Relaxed surfaces of TlGa3Mo3O11 (P63mc)

Miller indices refer to the conventional cell with roughly a = 5.7 Å, c = 13.9 Å. A slab's termination, or an adsorbate's site, needn't be the most stable one. Unless it was free, the lattice is the bulk crystal's, which may come from another functional.

A (0001) slab (12 Ga, 12 Mo, 44 O and 4 Tl atoms), relaxed in r2SCAN with the first 26 atoms held:
72
Lattice="5.6943 0 0 0 9.8628 0 0 0 28.9371" pbc="T T F"
O 0 1.473 13.09
Tl 2.847 1.644 13.107
O 1.572 4.195 13.09
O 4.123 4.195 13.09
O 2.847 6.404 13.09
Tl 0 6.575 13.107
O 1.276 9.126 13.09
O 4.419 9.126 13.09
Ga 0 3.288 13.183
Ga 2.847 8.219 13.183
Ga 0 0 14.469
Ga 2.847 4.931 14.469
O 0 3.288 15.199
O 2.847 8.219 15.199
O 1.425 0.823 15.58
O 4.269 0.823 15.58
O 2.847 3.286 15.58
O 1.422 5.754 15.58
O 4.272 5.754 15.58
O 0 8.217 15.58
Mo 1.276 2.551 16.634
Mo 4.419 2.551 16.634
Mo 0 4.76 16.634
Mo 1.572 7.483 16.634
Mo 4.123 7.483 16.634
Mo 2.847 9.692 16.634
Ga 0 -0.001 7.986
O 2.847 1.713 8.069
O 0 6.745 8.091
O 0 1.733 8.349
O 1.522 9.027 8.333
O 4.172 9.027 8.333
O 2.847 6.637 8.396
O 1.355 4.095 8.491
O 4.339 4.095 8.491
Mo 0 5.06 9.438
Mo 1.385 7.232 9.444
Mo 4.309 7.232 9.444
Mo 2.847 0.245 9.488
Mo 1.596 2.472 9.464
Mo 4.099 2.472 9.464
O 0 8.232 10.498
O 2.847 8.227 10.524
O 1.389 0.825 10.641
O 4.306 0.825 10.641
O 0 3.329 10.553
O 2.847 3.295 10.744
O 1.44 5.757 10.693
O 4.254 5.757 10.693
Ga 0 0.001 11.763
Ga 2.847 4.93 11.79
O 2.847 1.659 17.72
O 0 6.556 17.745
O 0 1.652 17.83
O 1.428 4.115 17.826
O 4.266 4.115 17.826
O 2.847 6.572 17.828
O 1.43 9.035 17.838
O 4.265 9.035 17.838
Ga 2.847 4.937 18.932
Ga 0 9.806 19.235
Ga 2.847 1.694 19.654
Ga 0 6.53 19.76
O 1.365 0.834 20.201
O 4.329 0.834 20.201
O 2.847 3.432 20.196
O 1.546 5.666 20.205
O 4.149 5.666 20.205
O 0 8.246 20.222
Tl 2.847 8.503 21.007
Tl 0 2.531 21.38
Ga 2.847 4.923 21.5

A (11-20) slab (24 Ga, 24 Mo, 88 O and 8 Tl atoms), relaxed in r2SCAN with the first 56 atoms held:
144
Lattice="9.8628 0 0 0 14.3571 0 0 0 26.2646" pbc="T T F"
O 1.644 0.988 11.709
O 6.577 1.164 11.709
Ga 4.931 2.264 11.709
O 3.459 3.58 11.709
Tl 8.219 3.597 11.709
Ga 1.644 3.674 11.709
Ga 4.931 4.959 11.709
O 1.644 5.689 11.709
O 6.577 6.071 11.709
Mo 0.171 7.124 11.709
O 8.219 8.166 11.709
O 3.286 8.343 11.709
Ga 4.931 9.443 11.709
Tl 1.644 10.776 11.709
O 6.404 10.759 11.709
Ga 8.219 10.852 11.709
Ga 4.931 12.137 11.709
O 8.219 12.868 11.709
O 3.286 13.249 11.709
Mo 9.692 14.302 11.709
O 5.668 3.58 12.984
Mo 2.38 7.124 12.984
O 4.195 10.759 12.984
Mo 7.483 14.302 12.984
O 4.109 1.164 13.134
O 9.04 1.164 13.131
O 4.109 6.071 13.134
O 9.04 6.071 13.131
O 0.823 8.343 13.131
O 5.754 8.343 13.134
O 0.823 13.249 13.131
O 5.754 13.249 13.134
O 0.736 3.58 13.28
Mo 7.312 7.124 13.28
O 9.126 10.759 13.28
Mo 2.551 14.302 13.28
O 6.575 0.988 14.556
O 1.646 1.164 14.556
Ga 0 2.264 14.556
Tl 3.288 3.597 14.556
O 8.39 3.58 14.556
Ga 6.575 3.674 14.556
Ga 0 4.959 14.556
O 6.575 5.689 14.556
O 1.645 6.071 14.556
Mo 5.102 7.124 14.556
O 3.288 8.166 14.556
O 8.217 8.343 14.556
Ga 0 9.443 14.556
O 1.473 10.759 14.556
Tl 6.575 10.776 14.556
Ga 3.288 10.852 14.556
Ga 0 12.137 14.556
O 3.288 12.868 14.556
O 8.217 13.249 14.556
Mo 4.76 14.302 14.556
Tl 5.667 2.081 5.606
Tl 4.196 9.26 5.606
O 4.152 0.347 7.215
O 5.935 3.492 7.232
O 5.71 7.525 7.215
O 3.928 10.67 7.232
O 8.928 5.865 7.444
O 0.935 13.044 7.444
Mo 7.501 6.907 7.76
Mo 2.362 14.085 7.76
O 8.653 3.426 8.606
O 1.209 10.605 8.606
O 1.55 1.201 8.672
O 8.313 8.38 8.672
Ga 6.565 3.087 8.822
Ga 3.298 10.266 8.822
Mo 4.741 0.029 9.037
O 6.467 1.097 8.966
Ga 9.838 5.038 8.987
O 6.576 5.698 8.956
O 1.545 6.119 8.955
Mo 5.122 7.208 9.037
O 3.396 8.276 8.966
Ga 0.025 12.217 8.987
O 3.287 12.877 8.956
O 8.318 13.297 8.955
Ga 0.081 2.253 9.168
Ga 9.782 9.432 9.168
O 0.931 3.636 10.016
O 8.932 10.814 10.016
O 4.053 1.344 10.204
O 4.137 6.056 10.224
Mo 7.296 7.141 10.177
O 5.809 8.523 10.204
O 5.726 13.235 10.224
Mo 2.567 14.319 10.177
O 9.035 1.197 10.338
O 9.012 6.048 10.348
Mo 2.34 7.074 10.342
O 0.828 8.376 10.338
O 0.851 13.227 10.348
Mo 7.522 14.253 10.342
O 5.799 3.541 10.454
O 4.063 10.72 10.454
O 0.868 3.541 15.811
O 8.995 10.72 15.811
O 4.104 1.197 15.927
O 4.08 6.048 15.917
Mo 7.272 7.074 15.922
O 5.759 8.376 15.927
O 5.783 13.227 15.917
Mo 2.591 14.253 15.922
O 9.068 6.056 16.041
O 0.795 13.235 16.041
O 8.985 1.344 16.061
Mo 2.364 7.141 16.087
O 0.878 8.523 16.061
Mo 7.498 14.319 16.087
O 5.862 3.636 16.249
O 4 10.814 16.249
Ga 5.013 2.253 17.097
Ga 4.85 9.432 17.097
Mo 9.672 0.029 17.227
Mo 0.19 7.208 17.227
O 1.535 1.097 17.299
Ga 4.906 5.038 17.278
O 1.645 5.698 17.308
O 6.476 6.119 17.309
O 8.328 8.276 17.299
Ga 4.956 12.217 17.278
O 8.218 12.877 17.308
O 3.387 13.297 17.309
Ga 1.634 3.087 17.443
Ga 8.229 10.266 17.443
O 6.481 1.201 17.592
O 3.382 8.38 17.592
O 3.722 3.426 17.659
O 6.141 10.605 17.659
Mo 2.569 6.907 18.505
Mo 7.294 14.085 18.505
O 3.996 5.865 18.821
O 5.866 13.044 18.821
O 9.084 0.347 19.05
O 1.003 3.492 19.032
O 0.779 7.525 19.05
O 8.859 10.67 19.032
Tl 0.736 2.081 20.658
Tl 9.127 9.26 20.658

A (0001) slab (6 Ga, 6 Mo, 22 O and 2 Tl atoms), relaxed in r2SCAN with the first 16 atoms held:
36
Lattice="5.6943 0 0 -2.8471 4.9314 0 0 0 27.837" pbc="T T F"
O 1.425 0.823 11.096
O 4.269 0.823 11.096
O 2.847 3.286 11.096
Mo -1.276 2.551 12.15
Mo 1.276 2.551 12.15
Mo 0 4.76 12.15
O 2.847 1.644 13.192
O 0 1.646 13.368
O -1.422 4.109 13.368
O 1.422 4.109 13.368
Ga 0 0 14.469
O 1.276 0.736 15.784
O 4.419 0.736 15.784
Tl 0 3.288 15.801
O 2.847 3.459 15.784
Ga 2.847 1.644 15.878
Ga 0 0 7.164
Tl 2.847 1.644 7.922
O 0 1.49 8.576
O -1.556 4.186 8.576
O 1.556 4.186 8.576
Ga 0 3.287 8.846
Ga 0 0 9.95
O 0 3.287 10.734
Ga -2.764 4.881 17.173
O 2.734 1.713 17.949
O -0.021 1.648 18.214
O 1.407 4.123 18.214
O -1.366 4.079 18.254
Mo 2.991 0.153 19.306
Mo 4.215 2.269 19.304
Mo 1.536 2.401 19.453
O 1.414 0.827 20.34
O 2.837 3.294 20.338
O 0.056 3.256 20.352
O 4.243 0.84 20.567

A (10-11) slab (18 Ga, 18 Mo, 66 O and 6 Tl atoms), relaxed in r2SCAN with the first 41 atoms held:
108
Lattice="5.6943 0 0 2.8471 15.1805 0 0 0 28.5718" pbc="T T F"
Ga 2.847 0.54 11.533
O 2.847 11.636 11.868
O 5.694 11.996 11.994
O 4.269 14.412 11.954
O 7.119 14.412 11.954
Ga 2.847 3.088 12.409
O 1.422 6.556 12.73
O 4.272 6.556 12.73
Tl 5.694 9.123 12.743
O 2.847 9.052 12.9
Mo 5.694 5.191 12.95
Mo 4.123 12.754 13.031
Mo 7.266 12.754 13.031
O 2.847 1.305 13.354
Tl 5.694 1.266 13.521
O 1.422 3.872 13.548
O 4.272 3.872 13.548
Ga 2.847 7.329 13.865
O 5.694 13.445 14.228
O 4.272 11.196 14.324
O 7.116 11.196 14.324
O 2.847 13.612 14.283
Ga 2.847 9.877 14.74
O 5.694 5.588 15.005
O 1.572 8.334 14.989
O 4.123 8.334 14.989
Ga 2.847 0.805 15.1
O 2.847 5.754 15.064
Mo 1.572 4.307 15.525
Mo 4.123 4.307 15.525
Mo 5.694 11.869 15.605
O 2.847 2.711 15.755
O 1.276 0.421 15.928
O 4.419 0.421 15.928
O 5.694 3.072 15.877
Ga 5.694 8.128 15.878
Ga 2.847 14.118 16.197
O 5.694 10.034 16.532
O 4.272 12.81 16.618
O 7.116 12.81 16.618
O 2.847 10.394 16.658
O 5.711 15.033 7.174
O 2.855 13.806 7.373
Tl 3.251 10.833 7.619
O 4.297 8.067 7.992
O 7.11 8.068 8.002
O 5.631 10.704 8.252
Mo 4.394 14.376 8.346
Mo 2.853 7.146 8.408
Mo 7.011 14.353 8.36
Tl 2.844 2.611 8.649
O 5.691 2.65 8.641
Ga 5.695 4.418 8.74
O 1.48 5.434 8.919
O 4.217 5.436 8.918
Ga 5.717 9.009 9.089
O 2.862 0.07 9.623
O 2.849 15.138 9.621
O 4.27 12.85 9.685
O 7.117 12.841 9.685
Ga 5.706 11.463 9.992
Ga 5.693 1.833 10.318
O 4.394 9.897 10.316
O 6.98 9.913 10.311
O 2.847 7.21 10.378
O 5.698 7.349 10.387
Mo 1.277 5.917 10.89
Mo 4.419 5.918 10.89
Mo 2.849 13.456 10.949
O 5.694 4.324 11.043
O 1.584 1.999 11.19
O 4.112 2.001 11.196
O 2.849 4.67 11.245
Ga 2.841 9.745 11.199
Ga 5.692 1.517 17.092
Tl 2.847 7.488 17.212
O 1.423 5.007 17.378
O 4.266 5.006 17.379
O 5.695 7.379 17.501
Mo 2.844 3.619 17.605
Mo 4.423 11.141 17.693
Mo 6.964 11.141 17.697
O 2.855 14.98 18.085
Tl 5.696 15.07 18.066
O 1.464 2.308 18.182
O 4.222 2.312 18.182
Ga 5.693 5.525 18.571
O 2.85 11.546 18.942
O 5.684 12.059 18.986
Ga 5.697 8.127 19.205
O 4.417 9.554 19.162
O 6.969 9.562 19.173
O 2.834 4.34 19.713
O 4.522 6.635 19.662
O 6.861 6.636 19.665
O 5.69 3.992 19.799
Ga 2.892 14.71 19.93
Ga 2.845 6.343 20.083
Mo 1.496 2.701 20.172
Mo 4.162 2.718 20.171
Mo 2.854 9.843 20.236
Ga 5.777 13.342 20.297
O 5.662 1.46 20.445
O 7.352 13.814 20.841
O 4.425 14.325 20.761
O 2.847 8.183 20.926
O 2.834 2.493 21.469
O 2.881 10.795 21.617

A (10-13) slab (24 Ga, 24 Mo, 88 O and 8 Tl atoms), relaxed in r2SCAN with the first 55 atoms held:
144
Lattice="5.6943 0 0 2.8471 20.6154 0 0 0 28.2583" pbc="T T F"
O 4.123 20.502 11.738
O 7.266 20.502 11.738
O 1.422 6.68 11.782
O 4.272 6.68 11.782
Ga 5.694 10.198 11.865
O 4.269 13.636 11.869
O 7.119 13.636 11.869
Mo 2.847 15.083 11.932
Mo 1.276 4.714 11.992
Mo 4.419 4.714 11.992
Ga 2.847 8.037 11.998
Ga 5.694 1.375 12.215
O 1.425 2.74 12.44
O 4.269 2.74 12.44
O 1.572 9.482 12.43
O 4.123 9.482 12.43
O 4.269 16.399 12.353
O 7.119 16.399 12.353
Ga 5.694 19.916 12.438
O 5.694 11.602 13.311
O 2.847 4.789 13.372
O 5.694 4.913 13.497
Tl 2.847 18.683 13.527
O 2.847 11.868 13.584
O 5.694 18.548 13.634
Ga 5.694 16.575 13.716
Mo 4.419 13.129 13.828
Mo 6.97 13.129 13.828
O 2.847 0.704 13.884
Mo 2.847 2.76 13.888
Ga 2.847 9.913 13.932
O 2.847 14.506 13.944
O 2.847 7.896 13.968
Tl 5.694 7.785 14.1
O 5.694 14.628 14.072
O 5.694 0.969 14.159
O 1.425 3.141 15.216
O 4.269 3.141 15.216
O 4.419 16.963 15.173
O 6.97 16.963 15.173
Ga 2.847 6.659 15.299
O 1.422 10.097 15.303
O 4.272 10.097 15.303
Mo 1.572 1.175 15.426
Mo 4.123 1.175 15.426
Ga 5.694 4.498 15.433
Mo 5.694 11.544 15.367
Ga 5.694 18.452 15.649
O 4.272 12.86 15.787
O 7.116 12.86 15.787
O 1.276 5.943 15.864
O 4.419 5.943 15.864
Ga 2.847 16.377 15.872
O 4.269 19.816 15.874
O 7.119 19.816 15.874
O 5.694 8.023 7.443
O 1.561 3.561 8.286
O 4.133 3.561 8.286
O 4.311 10.178 8.274
O 7.077 10.178 8.274
Mo 1.515 8.36 8.571
Mo 4.18 8.36 8.571
O 4.419 17.201 8.576
O 6.97 17.201 8.576
Ga 5.694 11.397 8.69
Ga 2.847 4.787 8.846
O 4.512 13.002 8.859
O 6.877 13.002 8.859
Ga 2.847 13.497 8.941
Mo 5.694 18.696 8.897
O 4.311 19.826 8.908
O 7.078 19.826 8.908
Ga 5.694 3.067 8.981
O 1.46 6.339 9.051
O 4.234 6.339 9.051
Tl 2.847 1.682 9.496
O 2.847 15.149 9.8
O 5.694 8.359 10.033
O 5.694 1.515 10.109
O 2.847 8.522 10.069
O 5.694 15.396 10.224
Ga 2.847 20.197 10.233
Mo 5.694 6.296 10.415
Mo 4.117 16.677 10.366
Mo 7.271 16.677 10.366
O 5.694 4.258 10.483
Ga 5.694 13.505 10.489
O 5.694 11.47 10.576
Tl 2.847 11.127 10.713
O 2.847 18.161 10.692
O 5.694 18.157 10.684
O 2.847 4.481 10.768
O 2.847 8.044 16.731
O 5.694 1.226 16.785
O 2.847 1.365 16.95
Tl 5.694 15.101 16.899
O 2.847 14.935 17.015
O 5.694 8.335 17.055
Ga 2.847 12.932 17.131
Mo 1.582 9.59 17.241
Mo 4.113 9.59 17.241
Ga 5.694 6.408 17.305
O 2.847 17.785 17.335
Mo 2.847 19.858 17.308
Tl 2.847 4.179 17.386
O 5.694 4.446 17.425
O 5.694 10.952 17.359
O 2.847 11.109 17.562
O 5.694 17.992 17.62
O 4.269 20.249 18.702
O 7.12 20.249 18.702
O 1.376 6.604 18.761
O 4.318 6.604 18.761
Mo 2.847 8.04 18.777
O 4.106 13.38 18.753
O 7.283 13.38 18.753
Ga 5.694 3.371 18.874
Ga 2.847 14.863 18.894
Mo 4.094 18.292 18.882
Mo 7.294 18.292 18.882
Ga 2.847 0.966 18.957
O 1.541 2.526 19.217
O 4.153 2.526 19.217
O 1.529 9.456 19.269
O 4.165 9.456 19.269
O 4.068 16.23 19.444
O 7.321 16.23 19.444
Ga 5.694 12.857 19.554
O 5.694 18.062 20.218
Ga 5.694 9.552 20.27
O 5.694 4.617 20.39
Mo 5.694 16.035 20.368
O 2.847 18.555 20.352
Ga 2.847 2.982 20.522
Mo 1.212 6.192 20.613
Mo 4.482 6.192 20.613
O 5.694 11.357 20.628
Tl 2.847 11.53 20.586
O 2.847 7.424 20.814
O 2.847 1.187 20.936
O 2.847 4.8 20.921
O 5.694 14.332 20.884
O 5.694 7.792 21.042
Tl 5.694 0.464 21.14
